Relaxed point defects in SrHfN2 (R-3m)

Each is one defect in a periodic cell, named by the atoms that it adds and removes. Nearby atoms may have rearranged, and its site needn't be the most stable one. Unless it was free, the lattice is the bulk crystal's, which may come from another functional.

One N vacancy (Hf16N31Sr16, charge +3), loosely relaxed in r2SCAN:
63
Lattice="6.6819 -3.8578 -5.9043 0 7.7157 -5.9043 6.6819 3.8578 5.9043" pbc="T T T"
Sr 6.684 3.858 -11.751
N 6.684 1.979 -9.928
N 5.048 4.796 -9.94
N 8.313 4.795 -9.936
Sr 6.682 1.872 -5.832
Sr 4.963 4.852 -5.828
Sr 8.41 4.852 -5.831
N 6.689 0.014 -4.184
N 8.359 2.886 -4.154
N 3.352 5.783 -4.181
N 10.019 5.781 -4.178
N 3.342 -0.004 -4.099
N 10.029 -0.007 -4.1
N 1.659 2.894 -4.099
N 5.005 2.887 -4.15
N 11.701 2.89 -4.098
N 6.687 5.799 -4.149
N 5.004 8.686 -4.098
N 8.357 8.686 -4.097
Hf 6.687 -1.691 -3.089
Hf 1.876 6.633 -3.078
Hf 11.492 6.634 -3.072
Hf 3.353 -1.931 -2.961
Hf 3.363 3.799 -2.951
Hf 0.009 3.858 -2.957
Hf 4.968 1.004 -2.948
Hf 8.402 1.012 -2.946
Hf 10.013 3.798 -2.946
Hf 6.69 3.855 -2.923
Hf 5.073 6.767 -2.946
Hf 8.29 6.765 -2.948
N 5.059 -0.965 -1.802
N 8.302 -0.961 -1.803
N 3.368 1.943 -1.808
N 6.685 1.945 -1.816
N 10.004 1.944 -1.803
N 5.022 4.812 -1.819
N 8.34 4.815 -1.816
N 1.694 4.859 -1.799
N 11.661 4.855 -1.8
N 3.323 7.677 -1.799
N 6.684 7.687 -1.804
N 10.049 7.682 -1.795
Sr 3.352 0.032 -0.036
Sr 6.68 0.034 -0.019
Sr 10.01 0.032 -0.036
Sr 1.707 2.883 -0.034
Sr 5.03 2.901 0.02
Sr 8.342 2.901 0.021
Sr 11.668 2.884 -0.031
Sr 3.369 5.773 -0.021
Sr 6.682 5.769 0.018
Sr 9.995 5.778 -0.018
Sr 5.038 8.653 -0.036
Sr 8.334 8.656 -0.035
N 6.684 3.857 1.808
Hf 3.346 1.934 2.946
Hf 6.687 1.957 2.952
Hf 5.037 4.808 2.954
Hf 8.328 4.806 2.953
N 5.004 2.889 4.139
N 8.355 2.891 4.134
N 6.684 5.794 4.137
